Relaxed point defects in Sc3MoN4 (P2/c)

Each is one defect in a periodic cell, named by the atoms that it adds and removes. Nearby atoms may have rearranged, and its site needn't be the most stable one. Unless it was free, the lattice is the bulk crystal's, which may come from another functional.

One interstitial H atom (HMo8N32Sc24, net moment 1 μB), relaxed in r2SCAN with the lattice free:
65
Lattice="3.7123 -6.3033 5.0731 3.6774 6.305 5.1005 -3.5433 0.032 10.1782" pbc="T T T"
N 0.488 -0.796 2.534
Sc 1.417 -2.371 3.795
Mo 1.381 0.696 3.87
N 2.322 -3.955 5.08
N 2.35 -0.805 5.078
N -0.423 0.821 5.09
N 2.297 2.354 5.085
Sc 3.249 -5.518 6.338
Sc 3.286 -2.345 6.343
Mo 0.555 -0.682 6.291
Sc 3.231 0.81 6.361
Sc 0.506 2.387 6.379
Sc 3.244 3.959 6.356
N 4.199 -3.973 7.626
N 1.444 -2.329 7.612
N -1.263 -0.772 7.628
N 4.192 -0.776 7.608
N 1.433 0.81 7.627
N 4.18 2.356 7.634
N 1.415 3.975 7.634
Sc 2.374 -3.945 8.889
Sc -0.347 -2.354 8.892
Sc 5.082 -2.38 8.899
Sc 2.358 -0.777 8.886
Mo 5.085 0.709 8.92
Sc 2.355 2.358 8.901
Sc 2.354 5.528 8.894
Mo -0.39 0.721 8.951
N 6.043 -0.81 10.147
N -2.235 0.834 10.136
N 0.557 -3.929 10.169
N 3.317 -2.33 10.152
N 0.575 -0.787 10.173
N 3.279 0.814 10.171
N 0.54 2.364 10.203
N 3.308 3.973 10.169
Sc 1.495 -5.486 11.439
Sc 1.499 -2.328 11.445
Mo -1.236 -0.665 11.385
Mo 4.234 -0.7 11.389
Sc -1.302 2.212 11.44
Sc 1.595 3.97 11.45
Sc 1.492 0.809 11.456
Sc 4.232 2.372 11.452
H -0.456 3.995 11.716
N 2.437 -3.937 12.718
N -0.326 -2.326 12.716
N 2.42 -0.773 12.72
N -0.312 0.819 12.743
N 5.125 0.802 12.718
N 2.429 2.368 12.719
N -0.337 3.979 12.742
Sc 0.596 -3.922 13.972
Sc 3.329 -2.351 14.007
Sc 0.578 -0.774 13.953
Sc 0.605 2.347 14
Sc 0.619 5.559 14.033
Mo 3.311 0.727 14.05
N 1.512 3.97 15.235
N 1.554 -2.304 15.27
N 4.265 -0.775 15.276
N 1.486 0.861 15.256
Mo 2.414 -0.529 16.443
Sc 2.437 2.456 16.542
N 3.355 0.84 17.791

One interstitial C atom (CMo8N32Sc24, net moment 2 μB), relaxed in r2SCAN with the lattice free:
65
Lattice="3.6943 -6.2796 5.0589 3.7246 6.4092 5.1974 -3.5326 0.1032 10.2429" pbc="T T T"
N 0.481 -0.793 2.557
Sc 1.414 -2.357 3.808
Mo 1.387 0.724 3.915
N 2.304 -3.948 5.087
N 2.393 -0.776 5.094
N -0.412 0.846 5.123
N 2.316 2.395 5.157
Mo 0.615 -0.659 6.222
Sc 3.242 -5.493 6.356
Sc 3.277 -2.308 6.384
Sc 3.271 0.849 6.414
Sc 0.522 2.42 6.452
Sc 3.266 4.036 6.459
N 4.2 -3.916 7.648
N 1.451 -2.296 7.632
N 1.43 0.796 7.631
N -1.26 -0.698 7.694
N 4.195 -0.722 7.687
N 4.196 2.429 7.731
N 1.439 4.042 7.73
Sc 2.374 -3.901 8.914
Sc 5.104 -2.3 8.943
Sc 2.356 -0.725 8.931
Sc -0.352 -2.335 8.95
Mo 5.068 0.796 9.048
Sc 2.428 2.463 8.974
Sc 2.391 5.647 9.02
Mo -0.464 0.683 9.072
C 0.302 2.01 9.973
N 0.536 -3.895 10.208
N 3.316 -2.26 10.219
N 0.567 -0.805 10.237
N 6.036 -0.711 10.253
N -2.263 0.838 10.26
N 3.268 0.92 10.259
N 3.388 4.125 10.294
N 0.845 2.974 10.535
Mo 4.248 -0.595 11.445
Sc 1.486 -5.395 11.491
Sc 1.487 -2.265 11.5
Mo -1.243 -0.646 11.461
Sc 1.52 0.881 11.564
Sc -1.261 2.495 11.58
Sc 4.248 2.51 11.576
Sc 1.637 4.287 11.703
N 2.374 -3.851 12.734
N -0.338 -2.242 12.776
N 2.428 -0.654 12.799
N -0.312 0.924 12.794
N 5.146 0.929 12.819
N 2.469 2.498 12.88
N -0.326 4.141 12.88
Sc 0.587 -3.849 14.039
Sc 3.329 -2.167 14.036
Sc 0.603 -0.653 14.068
Sc 0.615 2.512 14.11
Mo 3.323 0.888 14.198
Sc 0.561 5.68 14.166
N 1.576 -2.214 15.338
N 4.307 -0.578 15.379
N 1.519 0.974 15.384
N 1.555 4.133 15.42
Mo 2.506 -0.514 16.593
Sc 2.458 2.554 16.695
N 3.369 0.985 17.948

One interstitial Ni atom (Mo8N32NiSc24), relaxed in r2SCAN with the lattice free:
65
Lattice="3.6715 -6.3272 5.1967 3.7053 6.2538 5.0811 -3.6505 -0.1032 10.3658" pbc="T T T"
N 0.346 -0.849 2.683
Mo 1.405 0.616 3.883
Sc 1.363 -2.42 3.96
N -0.455 0.77 5.113
N 2.337 2.3 5.116
N 2.267 -3.995 5.209
N 2.358 -0.845 5.186
Sc 0.559 2.373 6.299
Mo 0.497 -0.718 6.416
Sc 3.297 0.739 6.417
Sc 3.228 3.886 6.415
Sc 3.146 -5.545 6.525
Sc 3.219 -2.39 6.476
N 1.563 0.761 7.639
N 4.166 -0.87 7.737
N -1.35 -0.8 7.664
N 4.206 2.272 7.716
N 1.385 3.897 7.699
N 4.166 -4.007 7.793
N 1.381 -2.385 7.764
Mo -0.26 0.836 8.369
Mo 5.125 0.643 8.944
Sc 5.104 -2.432 9.022
Sc 2.374 2.295 9.021
Sc 2.322 5.428 8.994
Sc 2.321 -4.014 9.061
Sc -0.405 -2.408 9.11
Sc 2.4 -0.878 9.05
Ni -0.811 0.065 10.246
N 0.523 2.274 10.228
N 0.446 -4.022 10.349
N 3.279 -2.409 10.333
N 5.975 -0.87 10.312
N 3.275 0.715 10.317
N 3.263 3.872 10.296
N 0.671 -0.983 10.39
N -2.482 0.71 10.515
Sc 1.332 -5.603 11.598
Sc 1.446 -2.456 11.641
Sc 1.448 0.678 11.6
Sc -1.378 2.24 11.646
Sc 4.163 2.299 11.591
Sc 1.422 3.86 11.588
Mo 4.126 -0.795 11.692
Mo -1.495 -0.974 12.126
N 2.324 -4.032 12.884
N 2.321 -0.906 12.931
N 5.072 0.717 12.898
N 2.349 2.256 12.884
N -0.407 3.828 12.918
N -0.439 -2.489 13.024
N -0.419 0.631 13.015
Mo 3.289 0.608 14.11
Sc 3.271 -2.47 14.244
Sc 0.526 2.211 14.205
Sc 0.516 5.391 14.236
Sc 0.432 -4.066 14.298
Sc 0.543 -0.92 14.277
N 4.139 -0.91 15.475
N 1.47 0.646 15.511
N 1.447 -2.499 15.56
N 1.427 3.8 15.564
Sc 2.345 2.215 16.762
Mo 2.314 -0.872 16.894
N 3.294 0.639 18.082

One interstitial B atom (BMo8N32Sc24, net moment 0.9 μB), relaxed in r2SCAN with the lattice free:
65
Lattice="3.6567 -6.2796 5.1799 3.6987 6.2634 5.1299 -3.556 -0.0526 10.3355" pbc="T T T"
N 0.43 -0.821 2.479
Mo 1.45 0.738 3.575
Sc 1.434 -2.47 3.739
B 0.531 -0.688 5.02
N 2.28 -3.947 5.121
N 2.093 -0.78 5.149
N -0.288 0.596 5.139
N 2.302 2.293 5.082
Sc 3.205 -5.503 6.413
Sc 3.237 0.771 6.407
Sc 0.521 2.342 6.43
Sc 3.235 3.913 6.38
Sc 3.229 -2.377 6.455
Mo 0.478 -0.795 7.008
N 4.156 -3.922 7.681
N 4.122 -0.825 7.719
N 4.161 2.295 7.678
N 1.417 3.857 7.709
N 1.472 0.767 7.831
N 1.431 -2.41 7.857
N -1.37 -0.859 7.865
Mo 5.103 0.676 8.926
Sc 2.22 5.462 8.853
Sc 2.343 -3.966 9.025
Sc 5.069 -2.391 9.021
Sc 2.343 2.28 8.984
Sc -0.394 -2.416 9.105
Sc 2.41 -0.82 9.129
Mo -0.375 0.684 9.063
N 0.532 -4.024 10.346
N 3.283 -2.42 10.335
N 5.952 -0.814 10.289
N -2.205 0.751 10.319
N 3.291 0.809 10.301
N 0.561 2.337 10.312
N 3.457 4.216 10.319
N 0.546 -0.832 10.367
Sc 1.433 -5.554 11.634
Sc 1.451 -2.391 11.62
Sc 1.47 0.761 11.593
Sc -1.264 2.318 11.59
Sc 4.218 2.301 11.589
Sc 1.434 3.9 11.597
Mo -1.303 -0.701 11.654
Mo 4.154 -0.739 11.671
N -0.271 0.769 12.838
N 2.384 -4 12.897
N -0.369 -2.397 12.895
N 2.358 -0.848 12.896
N 5.124 0.811 12.859
N 2.413 2.308 12.864
N -0.349 3.894 12.877
Mo 3.321 0.662 14.098
Sc 0.575 -4.005 14.198
Sc 3.264 -2.418 14.206
Sc 0.555 -0.831 14.158
Sc 0.586 2.281 14.163
Sc 0.577 5.421 14.188
N 1.468 -2.371 15.475
N 4.189 -0.841 15.463
N 1.474 0.715 15.461
N 1.5 3.866 15.481
Sc 2.429 2.267 16.705
Mo 2.361 -0.772 16.826
N 3.344 0.726 18.036

One interstitial F atom (FMo8N32Sc24, net moment 1 μB), relaxed in r2SCAN with the lattice free:
65
Lattice="3.6776 -6.3193 5.1433 3.7263 6.2993 5.0833 -3.5851 -0.0625 10.2566" pbc="T T T"
N 0.459 -0.814 2.561
Mo 1.433 0.707 3.78
Sc 1.417 -2.394 3.867
N 2.323 -3.99 5.121
N 2.327 -0.795 5.124
N -0.423 0.757 5.122
N 2.307 2.319 5.078
Sc 3.229 -5.526 6.394
Sc 3.235 -2.362 6.415
Sc 3.218 0.78 6.399
Sc 0.503 2.359 6.368
Sc 3.24 3.937 6.358
Mo 0.485 -0.758 6.473
N 1.414 3.95 7.442
N 4.169 -3.979 7.692
N 1.412 -2.37 7.715
N -1.361 -0.862 7.689
N 4.103 -0.819 7.701
N 1.435 0.794 7.697
N 4.181 2.331 7.667
Mo 5.129 0.678 8.836
Mo -0.377 0.636 8.916
Sc 2.481 5.531 8.898
Sc 2.349 -3.966 8.98
Sc -0.387 -2.409 9.009
Sc 5.081 -2.38 8.97
Sc 2.349 -0.816 8.986
Sc 2.362 2.306 8.966
F 1.393 4.04 9.696
N 0.505 -3.966 10.246
N 5.994 -0.797 10.218
N 3.284 0.771 10.228
N 3.268 -2.373 10.253
N 0.508 -0.853 10.256
N -2.221 0.718 10.261
N 0.398 2.091 10.259
N 3.549 3.946 10.319
Sc 1.42 -5.53 11.537
Sc 1.42 -2.396 11.525
Sc 1.405 0.726 11.495
Sc -1.295 2.301 11.519
Sc 4.252 2.333 11.481
Mo -1.333 -0.782 11.6
Mo 4.17 -0.747 11.62
Sc 1.531 3.859 11.664
N 2.37 -3.991 12.824
N -0.385 -2.405 12.827
N 2.358 -0.838 12.814
N -0.361 0.732 12.821
N 5.177 0.757 12.79
N 2.406 2.288 12.804
N -0.354 3.906 12.797
Mo 3.358 0.653 13.92
Sc 0.535 -4.025 14.113
Sc 3.221 -2.451 14.094
Sc 0.545 -0.846 14.129
Sc 0.552 2.271 14.106
Sc 0.581 5.457 14.081
N 1.486 -2.405 15.397
N 3.903 -0.477 15.379
N 1.463 0.733 15.389
N 1.514 3.899 15.358
Sc 2.402 2.308 16.619
Mo 2.334 -0.739 16.817
N 3.356 0.75 17.932
